Relaxed surfaces of Bi4Ge3O12 (I-43d)

Miller indices refer to the conventional cell with roughly a = 10.6 Å. A slab's termination, or an adsorbate's site, needn't be the most stable one. Unless it was free, the lattice is the bulk crystal's, which may come from another functional.

A (210) slab (40 Bi, 30 Ge and 120 O atoms), relaxed in r2SCAN with the first 84 atoms held:
190
Lattice="10.5432 0 0 0 23.5752 0 0 0 27.7897" pbc="T T F"
Ge 2.636 0.589 11.537
Ge 3.954 9.43 11.537
Ge 2.636 18.271 11.537
Ge 6.589 21.218 11.537
O 7.504 22.713 11.465
Bi 9.631 23.168 11.493
Bi 9.631 19.268 11.582
O 7.504 19.723 11.61
O 3.369 22.589 11.772
O 6.576 5.861 11.879
Bi 8.819 14.101 11.945
O 3.94 17.206 12.027
Ge 5.272 4.715 12.127
O 9.238 6.583 12.24
Bi 6.183 1.223 12.308
O 4.868 8.19 12.376
O 0.404 14.072 12.4
O 0.734 8.474 12.547
O 7.174 10.44 12.494
O 4.538 14.379 12.524
O 8.311 1.519 12.655
Bi 6.996 7.844 12.672
O 6.603 16.845 12.749
O 1.331 18.518 12.683
Bi 1.724 3.944 12.76
O 3.039 10.269 12.777
O 1.902 1.347 12.939
O 6.005 3.314 12.885
O 9.81 20.983 12.908
O 5.675 21.29 13.032
O 10.14 3.597 13.056
Bi 0.912 10.564 13.124
O 3.967 5.205 13.192
Ge 0 7.073 13.305
O 9.212 18.157 13.405
Bi 3.547 21.262 13.487
O 1.305 5.927 13.553
O 8.641 12.774 13.661
O 2.232 15.64 13.822
Ge 9.225 2.358 13.895
Ge 7.907 11.198 13.895
Bi 4.36 12.195 13.939
Ge 1.318 14.145 13.895
Bi 4.36 16.095 13.85
Ge 7.907 17.092 13.895
O 2.232 12.65 13.968
O 8.641 15.516 14.129
O 1.305 22.364 14.237
Bi 3.547 7.028 14.303
O 9.212 10.133 14.385
Ge 0 21.218 14.484
O 3.967 23.086 14.598
O 10.14 1.118 14.734
Bi 0.912 17.726 14.666
O 5.675 7 14.757
O 6.005 1.401 14.905
O 1.902 3.368 14.851
O 9.81 7.307 14.881
Bi 1.724 0.771 15.029
O 6.603 11.446 15.041
O 3.039 18.021 15.013
O 8.311 3.196 15.135
O 1.331 9.772 15.106
Bi 6.996 20.447 15.118
O 0.734 19.816 15.242
O 4.538 13.911 15.266
O 7.174 17.85 15.296
O 0.404 14.218 15.39
O 4.868 20.1 15.414
Bi 6.183 3.492 15.481
O 9.238 21.707 15.549
Ge 5.272 0 15.663
O 3.94 11.085 15.763
Bi 8.819 14.19 15.845
O 6.576 22.429 15.91
O 3.369 5.702 16.018
O 7.504 8.568 16.18
Bi 9.631 9.022 16.208
Ge 2.636 4.126 16.252
Bi 9.631 5.123 16.297
O 7.504 5.578 16.325
Ge 6.589 7.073 16.252
Ge 2.636 10.019 16.252
Ge 3.954 18.86 16.252
O 10.477 20.247 7.354
Bi 8.697 5.212 7.514
O 0.185 5.24 7.789
O 8.373 7.391 7.766
O 6.594 2.013 7.917
O 0.886 22.936 7.919
Bi 1.254 18.587 8.084
Bi 0.487 1.326 8.569
O 5.592 7.132 8.562
O 7.612 16.818 8.629
Ge 0.285 21.416 8.562
O 2.543 5.976 8.802
O 10.181 10.27 8.827
O 8.988 3.342 8.93
O 1.989 3.146 9.025
O 10.089 18.066 9.002
Ge 7.832 2.03 9.118
Ge 1.295 4.761 9.06
Ge 7.26 7.318 9.109
Bi 4.707 2.627 9.213
O 1.102 12.928 9.301
O 1.634 20.393 9.263
Ge 9.137 16.635 9.398
O 7.859 5.628 9.486
O 9.068 0.816 9.596
O 10.078 15.193 9.675
Ge 0.045 11.675 9.816
O 3.722 13.833 9.938
O 2.176 17.723 9.948
Bi 3.582 21.366 9.879
Bi 4.097 6.678 9.978
Bi 0.657 8.729 10.006
O 9.833 21.661 10.003
O 5.647 21.204 10.076
Bi 1.7 14.647 10.325
O 6.264 15.292 10.344
O 1.314 0.498 10.394
O 6.615 2.255 10.443
O 2.887 8.526 10.373
Bi 6.954 11.023 10.442
O 4.588 4.324 10.538
O 7.402 8.333 10.524
O 4.938 10.388 10.524
Bi 6.47 17.346 10.529
O 0.479 4.962 10.646
O 1.1 10.587 10.835
O 9.23 12.196 10.804
O 4.025 1.471 10.921
Ge 5.137 14.117 10.905
O 8.608 17.152 11.04
Bi 8.889 4.708 11.202
O 6.35 12.839 11.241
O 3.401 19.936 11.416
O 3.401 8.354 16.374
O 6.35 15.451 16.548
Bi 8.889 0.007 16.588
O 8.608 11.138 16.749
O 4.025 3.244 16.868
Ge 5.137 14.173 16.885
O 9.23 16.094 16.986
O 1.1 17.703 16.954
O 0.479 23.328 17.144
O 4.588 0.391 17.252
O 6.615 2.46 17.347
Bi 6.47 10.944 17.261
Bi 6.954 17.268 17.348
O 4.938 17.902 17.265
O 7.402 19.958 17.266
O 1.314 4.217 17.396
O 6.264 12.998 17.446
O 2.887 19.765 17.417
Bi 1.7 13.644 17.465
O 5.647 7.086 17.713
O 9.833 6.629 17.787
O 2.176 10.567 17.841
Bi 0.657 19.561 17.784
Bi 4.097 21.613 17.812
Bi 3.582 6.925 17.911
O 3.722 14.457 17.852
Ge 0.045 16.616 17.974
O 10.078 13.097 18.114
O 9.068 3.899 18.193
O 7.859 22.662 18.304
Ge 9.137 11.655 18.392
O 1.634 7.897 18.527
O 1.102 15.363 18.489
Bi 4.707 2.088 18.576
Ge 7.832 2.685 18.672
Ge 7.26 20.972 18.681
Ge 1.295 23.529 18.73
O 1.989 1.569 18.765
O 10.089 10.224 18.787
O 8.988 1.373 18.86
O 10.181 18.021 18.963
O 2.543 22.314 18.988
Bi 0.487 3.389 19.221
Ge 0.285 6.874 19.228
O 7.612 11.473 19.16
O 5.592 21.159 19.228
Bi 1.254 9.703 19.706
O 6.594 2.702 19.873
O 0.886 5.354 19.871
O 8.373 20.9 20.024
O 0.185 23.05 20.001
Bi 8.697 23.078 20.276
O 10.477 8.043 20.435

A (100) slab (16 Bi, 12 Ge and 48 O atoms), relaxed in r2SCAN with the first 40 atoms held:
76
Lattice="10.5432 0 0 0 10.5432 0 0 0 28.4514" pbc="T T F"
Ge 2.636 6.589 11.59
Ge 7.907 9.225 11.59
O 6.576 1.902 11.993
O 3.967 3.369 11.993
O 3.94 7.504 12.324
O 6.603 8.311 12.324
Bi 6.183 6.183 12.502
Bi 4.36 9.631 12.502
Ge 5.272 2.636 12.908
O 1.902 5.675 12.895
O 8.311 6.005 12.921
O 2.232 9.81 12.921
O 8.641 10.14 12.895
Bi 8.819 1.724 13.314
Bi 1.724 3.547 13.314
O 0.404 1.305 13.492
O 10.14 3.967 13.492
O 4.538 1.331 13.822
O 6.005 3.94 13.822
Ge 1.318 0 14.226
Ge 9.225 5.272 14.226
O 6.005 6.603 14.629
O 4.538 9.212 14.629
O 10.14 6.576 14.959
O 0.404 9.238 14.959
Bi 1.724 6.996 15.137
Bi 8.819 8.819 15.137
O 2.232 0.734 15.53
O 8.311 4.538 15.53
Ge 5.272 7.907 15.544
O 8.641 0.404 15.557
O 1.902 4.868 15.557
Bi 4.36 0.912 15.95
Bi 6.183 4.36 15.95
O 6.603 2.232 16.128
O 3.94 3.039 16.128
O 3.967 7.174 16.458
O 6.576 8.641 16.458
Ge 7.907 1.318 16.861
Ge 2.636 3.954 16.861
Bi 0.715 1.372 7.522
O 2.685 1.427 8.045
O 5.255 0.175 8.247
O 0.177 3.102 8.587
Ge 3.711 0.281 9.02
O 0.178 0.674 9.411
Bi 6.463 1.353 9.755
O 2.77 9.611 9.79
Bi 3.263 3.51 10.001
Ge 10.541 2.324 10.19
O 4.332 1.382 10.335
O 3.38 5.568 10.389
O 6.889 10.055 10.431
O 9.245 8.496 10.78
O 1.312 7.418 10.852
Bi 0.73 9.371 10.994
O 1.418 2.971 11.06
O 9.148 2.198 11.153
O 1.395 7.47 17.298
O 9.125 8.243 17.391
Bi 9.813 4.1 17.457
O 9.231 2.146 17.599
O 1.298 3.224 17.672
O 3.654 4.783 18.02
O 7.163 0.297 18.062
O 6.211 6.654 18.117
Ge 0.002 7.596 18.261
Bi 7.28 8.782 18.45
O 7.774 4.339 18.661
Bi 4.081 6.624 18.696
O 10.365 5.945 19.04
Ge 6.832 5.553 19.431
O 10.366 8.374 19.865
O 5.288 5.447 20.204
O 7.858 6.699 20.406
Bi 9.828 6.643 20.93

A (411) slab (40 Bi, 30 Ge and 120 O atoms), relaxed in r2SCAN with the first 90 atoms held:
190
Lattice="14.9103 0 0 -7.4551 15.8147 0 0 0 28.6662" pbc="T T F"
O 7.878 1.242 11.459
Ge 4.659 2.636 11.524
O 2.52 8.264 11.496
O -0.637 12.805 11.545
O -5.825 14.372 11.494
O 12.643 4.047 11.595
O 10.76 2.003 11.728
Bi 0 8.819 11.881
O -3.09 14.042 11.983
Ge 0.932 12.3 12.145
Bi 9.893 7.333 12.217
O 5.358 8.463 12.2
Bi -1.289 15.24 12.217
Bi 3.728 9.902 12.264
O 1.208 10.576 12.314
O 4.787 1.102 12.365
Ge 9.319 1.318 12.456
O 13.851 1.542 12.521
O -1.46 6.765 12.556
O 4.936 3.871 12.739
O -1.63 9.979 12.736
O 7.033 12.664 12.702
O 8.092 8.412 12.788
Ge -4.659 14.058 12.766
O 2.268 15.469 12.837
O 4.15 13.425 12.971
Bi 7.455 4.426 13.124
O -4.365 9.649 13.225
O 2.097 4.07 13.443
Ge 6.523 7.907 13.388
Bi 12.472 2.94 13.46
Bi 3.728 5.509 13.507
Bi 8.744 10.847 13.46
O 6.247 6.183 13.556
O -4.787 12.524 13.608
Ge 5.591 12.74 13.698
O 8.915 2.372 13.798
O 1.06 12.964 13.764
O 0.422 8.271 13.944
O -0.637 4.019 14.03
O 9.086 5.586 13.979
Ge -2.796 9.665 14.009
O -4.936 15.292 13.981
O 5.188 11.076 14.08
O 3.305 9.032 14.213
Bi 0 0.033 14.366
O 11.82 5.256 14.468
Ge 0.932 3.514 14.63
Bi 3.728 1.116 14.749
Bi -1.289 6.454 14.702
Bi 2.438 14.361 14.702
O -2.097 15.491 14.685
O 1.208 1.791 14.799
O -2.668 8.131 14.851
Ge 1.864 8.347 14.941
O 6.396 8.571 15.006
O 5.995 13.794 15.041
O 13.28 1.193 15.221
O 7.033 3.878 15.187
O -2.52 10.899 15.224
Ge 10.251 5.272 15.251
O 2.268 6.683 15.322
O 0.637 15.441 15.273
O 4.15 4.639 15.456
Bi 0 11.455 15.609
O 10.546 0.863 15.71
Bi 8.744 2.061 15.945
Bi 5.017 9.968 15.945
O 9.552 11.098 15.928
Ge -0.932 14.936 15.873
Bi -3.728 12.538 15.992
O -1.208 13.212 16.041
O 10.123 3.738 16.093
Ge 5.591 3.954 16.183
O 1.06 4.178 16.249
O 1.46 9.401 16.283
O -7.033 15.3 16.429
Ge 12.115 0.879 16.494
O 9.975 6.506 16.466
O 6.818 11.048 16.515
O 1.63 12.615 16.464
O 5.188 2.29 16.565
O 3.305 0.246 16.698
Bi 7.455 7.062 16.851
O 4.365 12.285 16.953
Ge 8.387 10.543 17.115
Bi 2.438 5.575 17.188
O -2.097 6.705 17.17
Bi -3.728 8.145 17.234
Bi 6.166 13.483 17.188
O -1.973 10.738 7.298
O -2.498 14.378 7.437
Bi -3.355 12.305 7.621
Bi 0.014 6.5 8.216
O -1.072 8.231 8.152
O 3.752 12.011 8.18
O 9.566 5.962 8.447
O 8.975 9.133 8.435
O 0.732 10.533 8.437
Ge -0.92 9.987 8.474
O 0.299 14.313 8.529
Bi 10.684 7.683 8.619
Bi 1.639 12.447 8.557
O 6.683 11.447 8.825
Ge -1.4 14.367 8.798
O 1.712 7.322 8.936
O 6.762 6.013 9.027
Ge 4.986 11.286 9.149
O -2.093 12.76 9.319
O -4.351 11.405 9.415
Bi 7.322 1.843 9.505
Ge 8.283 5.408 9.53
O 12.823 1.76 9.743
O 8.572 3.642 9.704
O 4.398 6.824 9.749
O 4.591 9.686 9.74
Ge 9.405 10.136 9.804
Bi 6.081 7.968 9.941
O -1.649 15.646 10.017
O 5.683 2.884 10.147
Bi 11.331 3.18 10.074
O -0.512 5.65 10.097
O -1.454 10.079 10.137
Bi 2.451 0.207 10.319
O 0.604 1.196 10.311
O 11.571 6.226 10.316
Ge 2.785 7.042 10.292
O 10.339 8.732 10.525
Bi 7.276 12.826 10.525
O 5.045 12.421 10.615
O 2.054 12.726 10.804
Ge 13.859 0.894 10.882
O 2.963 2.565 10.928
O 5.994 15.016 10.909
O 2.421 5.487 11.081
O 8.44 10.879 11.082
Bi 3.865 14.198 11.073
Ge -1.91 5.8 11.187
O 8.517 6.088 11.156
Bi -2.478 11.651 11.203
Bi 1.276 3.804 11.39
O 8.695 8.832 17.098
O 4.822 15.063 17.123
O 5.993 5.061 17.469
O 3.219 7.722 17.508
O -0.814 15.443 17.549
Ge -5.62 15.496 17.502
O 12.437 2.023 17.748
O 5.929 8.384 17.68
O -0.618 10.967 17.656
O -3.531 11.48 17.817
Ge 2.792 12.541 17.782
O 0.609 6.538 17.922
O -5.04 13.851 17.9
Bi 0.031 2.711 18.047
O 9.392 1.768 18.274
Ge -1.01 6.061 18.435
O -1.234 4.332 18.503
Bi 4.895 1.344 18.593
Bi 1.809 9.197 18.558
O 2.373 14.063 18.569
O 1.282 0.748 18.717
O 4.144 3.449 18.658
Ge 4.557 7.944 18.696
Ge -2.003 10.915 18.715
O 8.665 11.287 18.673
O 9.945 4.614 18.77
O 2.199 11.267 18.765
O 7.91 6.529 18.973
Bi 0.279 14.08 18.968
O 10.57 7.456 19.092
O -2.436 9.28 19.135
O 6.687 2.351 19.278
Bi 10.901 2.903 19.417
O 1.41 3.633 19.399
O 3.795 9.296 19.457
Bi -4.632 12.441 19.46
Ge 9.482 6.071 19.583
O 4.603 6.518 19.639
Ge 8.236 1.605 19.662
Bi 5.656 4.729 19.762
O -2.31 12.116 19.936
O -1.503 6.631 20.022
Ge 2.978 3.2 20.077
O 0.425 15.759 20.115
O 3.439 1.544 20.362
O 9.242 2.443 20.792
Bi -3.079 7.708 20.797
O 3.843 4.297 21.103
O 10.188 6.222 21.183

A (310) slab (32 Bi, 24 Ge and 96 O atoms), relaxed in r2SCAN with the first 75 atoms held:
152
Lattice="10.5432 0 0 -5.2716 16.6702 0 0 0 29.1814" pbc="T T F"
O -1.331 9.737 11.456
O 7.174 1.969 11.644
O 1.305 14.019 11.684
O -0.404 16.395 11.846
O 3.039 1.839 11.949
O 3.967 14.785 11.939
O 0.734 0.03 11.976
Ge -2.636 8.752 12.091
Ge 0 12.919 12.091
O 2.232 7.304 12.224
Bi 4.36 7.759 12.188
Bi 1.724 16.094 12.188
Bi 0.912 2.181 12.251
O 8.641 4.444 12.47
Ge 1.318 5.835 12.508
O -1.902 7.225 12.546
Bi 4.36 3.911 12.827
O 2.232 4.365 12.791
Bi 0.912 9.488 12.765
Bi -3.547 12.246 12.827
Ge 7.907 2.917 12.924
Ge 5.272 15.42 12.924
O 0.734 11.639 13.04
O 3.039 9.83 13.066
O -1.305 13.555 13.076
O 4.868 11.944 13.169
O -3.967 14.321 13.331
O 7.174 9.7 13.371
O 9.212 1.932 13.56
O 4.538 5.797 13.898
Bi -1.724 15.517 13.918
O 6.603 3.324 14.024
O 0.404 6.118 13.977
Ge 3.954 10.836 14.175
O 1.331 1.677 14.326
Bi -1.724 6.154 14.432
O 0.404 15.553 14.372
O 4.538 15.875 14.451
O 3.94 3.069 14.79
O 6.576 7.351 15.018
O -3.369 11.971 14.979
O 4.868 9.727 15.18
O -1.305 8.116 15.273
O 0.734 10.032 15.31
O 3.039 11.841 15.283
Ge 2.636 2.084 15.425
Ge 5.272 6.251 15.425
Bi 9.631 1.09 15.522
Bi 6.996 9.426 15.522
O 7.504 0.636 15.558
Bi 0.912 12.183 15.585
O -1.902 14.446 15.804
Ge 1.318 15.837 15.842
O 3.369 0.557 15.88
Bi 6.183 2.82 16.099
O 2.232 14.367 16.125
Bi 1.724 5.578 16.161
Bi 4.36 13.913 16.161
Ge 0 8.752 16.258
Ge -2.636 12.919 16.258
O 8.311 3.162 16.4
O 6.005 4.971 16.374
O 3.967 6.887 16.41
O -0.404 5.276 16.503
O 1.902 3.032 16.705
O 1.305 7.652 16.665
O -1.331 11.934 16.894
O 4.538 15.799 17.232
Bi 3.547 8.849 17.252
O 0.404 16.12 17.311
O -3.94 13.326 17.358
Ge -1.318 4.168 17.509
O 5.675 8.885 17.706
O 1.331 11.679 17.66
Bi -1.724 16.156 17.766
Bi 3.272 12.541 7.425
O 2.878 14.807 7.375
O 5.31 12.236 7.82
O -0.316 1.541 7.923
O 0.831 4.446 8.093
O 2.821 10.453 8.201
O 4.098 5.04 8.342
O 0.177 14.649 8.429
O 1.879 7.697 8.622
O 6.192 6.951 8.664
O -3.009 13.848 8.659
Ge 0.095 3.029 8.766
Ge 1.897 14.891 8.801
Bi 5.827 8.975 9.026
Ge 6.484 12.503 9.082
Bi 0.737 0.147 9.261
Bi 2.22 5.646 9.262
Ge 2.415 9.207 9.324
O -3.095 11.016 9.312
Ge 5.377 5.567 9.388
O 2.597 13.259 9.362
Bi 6.998 2.246 9.544
Bi -0.88 10.521 9.589
O -2.275 16.631 9.683
O 9.236 3.483 9.756
O 6.634 4.407 9.848
Bi -1.387 14.583 9.812
O 4.945 1.994 9.869
O 1.236 2.121 9.852
O 2.049 16.227 9.946
O 3.979 8.858 10.195
O 1.22 9.843 10.491
O -0.661 12.349 10.533
Bi 8.803 5.44 10.634
O 5.606 12.807 10.581
Ge 3.989 0.935 10.833
O 4.526 6.009 10.904
O 6.647 8.473 10.896
O 0.384 5.559 11.04
Bi 3.562 12.779 11.372
O -0.905 8.833 17.766
O 4.022 12.788 17.903
O 1.017 0.868 18.179
O 8.307 5.393 18.408
O 1.571 5.495 18.359
O 6.196 3.073 18.465
O -0.415 3.203 18.603
O 3.961 1.35 18.806
Bi 1.63 2.749 18.828
Ge 2.681 12.078 18.77
Ge 5.276 16.191 18.808
O 3.399 7.754 19.022
Bi -0.97 11.215 19.026
Bi -1.154 7.091 19.094
O -1.804 13.245 19.092
O 4.003 4.928 19.218
O 3.12 10.397 19.221
Ge 6.48 9.172 19.289
O -3.155 10.66 19.257
O -3.866 15.287 19.323
Bi 1.903 15.347 19.395
Ge 2.774 6.125 19.494
Ge 5.479 1.811 19.611
O 7.551 7.795 19.598
Bi 5.967 4.683 19.839
Bi -3.89 13.244 19.772
O 3.989 16.138 19.943
O 6.685 0.675 19.987
O 2.254 13.151 20.038
O -0.044 15.048 20.407
O 5.371 9.058 20.645
Bi 3.312 8.957 20.847
Ge -1.044 13.671 20.771
O 5.273 3.006 20.89
O 2.352 6.746 21.043
O -0.362 12.073 20.953
O -2.624 13.85 21.475

A (310) slab (32 Bi, 24 Ge and 96 O atoms), relaxed in r2SCAN with the first 75 atoms held:
152
Lattice="10.5432 0 0 -5.2716 16.6702 0 0 0 29.1814" pbc="T T F"
O -1.331 9.737 11.456
O 7.174 1.969 11.644
O 1.305 14.019 11.684
O -0.404 16.395 11.846
O 3.039 1.839 11.949
O 3.967 14.785 11.939
O 0.734 0.03 11.976
Ge -2.636 8.752 12.091
Ge 0 12.919 12.091
O 2.232 7.304 12.224
Bi 4.36 7.759 12.188
Bi 1.724 16.094 12.188
Bi 0.912 2.181 12.251
O 8.641 4.444 12.47
Ge 1.318 5.835 12.508
O -1.902 7.225 12.546
Bi 4.36 3.911 12.827
O 2.232 4.365 12.791
Bi 0.912 9.488 12.765
Bi -3.547 12.246 12.827
Ge 7.907 2.917 12.924
Ge 5.272 15.42 12.924
O 0.734 11.639 13.04
O 3.039 9.83 13.066
O -1.305 13.555 13.076
O 4.868 11.944 13.169
O -3.967 14.321 13.331
O 7.174 9.7 13.371
O 9.212 1.932 13.56
O 4.538 5.797 13.898
Bi -1.724 15.517 13.918
O 6.603 3.324 14.024
O 0.404 6.118 13.977
Ge 3.954 10.836 14.175
O 1.331 1.677 14.326
Bi -1.724 6.154 14.432
O 0.404 15.553 14.372
O 4.538 15.875 14.451
O 3.94 3.069 14.79
O 6.576 7.351 15.018
O -3.369 11.971 14.979
O 4.868 9.727 15.18
O -1.305 8.116 15.273
O 0.734 10.032 15.31
O 3.039 11.841 15.283
Ge 2.636 2.084 15.425
Ge 5.272 6.251 15.425
Bi 9.631 1.09 15.522
Bi 6.996 9.426 15.522
O 7.504 0.636 15.558
Bi 0.912 12.183 15.585
O -1.902 14.446 15.804
Ge 1.318 15.837 15.842
O 3.369 0.557 15.88
Bi 6.183 2.82 16.099
O 2.232 14.367 16.125
Bi 1.724 5.578 16.161
Bi 4.36 13.913 16.161
Ge 0 8.752 16.258
Ge -2.636 12.919 16.258
O 8.311 3.162 16.4
O 6.005 4.971 16.374
O 3.967 6.887 16.41
O -0.404 5.276 16.503
O 1.902 3.032 16.705
O 1.305 7.652 16.665
O -1.331 11.934 16.894
O 4.538 15.799 17.232
Bi 3.547 8.849 17.252
O 0.404 16.12 17.311
O -3.94 13.326 17.358
Ge -1.318 4.168 17.509
O 5.675 8.885 17.706
O 1.331 11.679 17.66
Bi -1.724 16.156 17.766
Bi 3.269 12.552 7.426
O 2.866 14.818 7.379
O 5.305 12.245 7.82
O -0.329 1.623 7.862
O 0.813 4.508 8.096
O 2.827 10.466 8.213
O 4.091 5.058 8.343
O 0.166 14.648 8.443
O 1.868 7.716 8.622
O 6.195 6.955 8.667
O -3.008 13.844 8.651
Ge 0.089 3.077 8.755
Ge 1.886 14.897 8.806
Bi 5.825 8.977 9.027
Bi 0.744 0.195 9.137
Ge 6.484 12.503 9.08
Bi 2.215 5.671 9.269
Ge 2.414 9.219 9.33
O -3.096 11.014 9.306
Ge 5.375 5.571 9.389
O 2.598 13.268 9.364
Bi 6.997 2.249 9.544
Bi -0.884 10.527 9.588
O -2.258 16.641 9.673
O 1.232 2.149 9.819
O 9.23 3.502 9.755
O 6.633 4.411 9.845
Bi -1.406 14.594 9.819
O 4.947 2.014 9.883
O 2.034 16.234 9.951
O 3.977 8.854 10.197
O 1.222 9.852 10.5
O -0.667 12.349 10.538
Bi 8.795 5.449 10.635
O 5.611 12.795 10.585
Ge 3.99 0.937 10.831
O 4.538 6.008 10.914
O 6.644 8.478 10.9
O 0.378 5.567 11.043
Bi 3.563 12.784 11.367
O -0.901 8.836 17.769
O 4.022 12.799 17.916
O 1.017 0.867 18.188
O 8.307 5.392 18.41
O 1.574 5.494 18.364
O 6.204 3.074 18.471
O -0.416 3.205 18.606
O 3.964 1.35 18.808
Bi 1.629 2.754 18.826
Ge 2.679 12.08 18.768
Ge 5.274 16.188 18.806
O 3.391 7.759 19.025
Bi -0.967 11.213 19.016
Bi -1.154 7.091 19.092
O -1.803 13.245 19.089
O 4.013 4.934 19.214
O 3.117 10.408 19.235
Ge 6.481 9.171 19.287
O -3.152 10.659 19.253
O -3.876 15.283 19.333
Bi 1.894 15.357 19.397
Ge 2.78 6.125 19.496
Ge 5.478 1.818 19.613
O 7.551 7.794 19.599
Bi 5.975 4.688 19.841
Bi -3.891 13.236 19.763
O 3.978 16.134 19.938
O 6.683 0.679 19.995
O 2.232 13.167 20.025
O -0.05 15.053 20.403
O 5.372 9.061 20.645
Ge -1.044 13.668 20.766
O 5.275 3.01 20.894
Bi 3.315 8.956 20.854
O -0.348 12.077 20.947
O 2.367 6.741 21.05
O -2.622 13.84 21.473
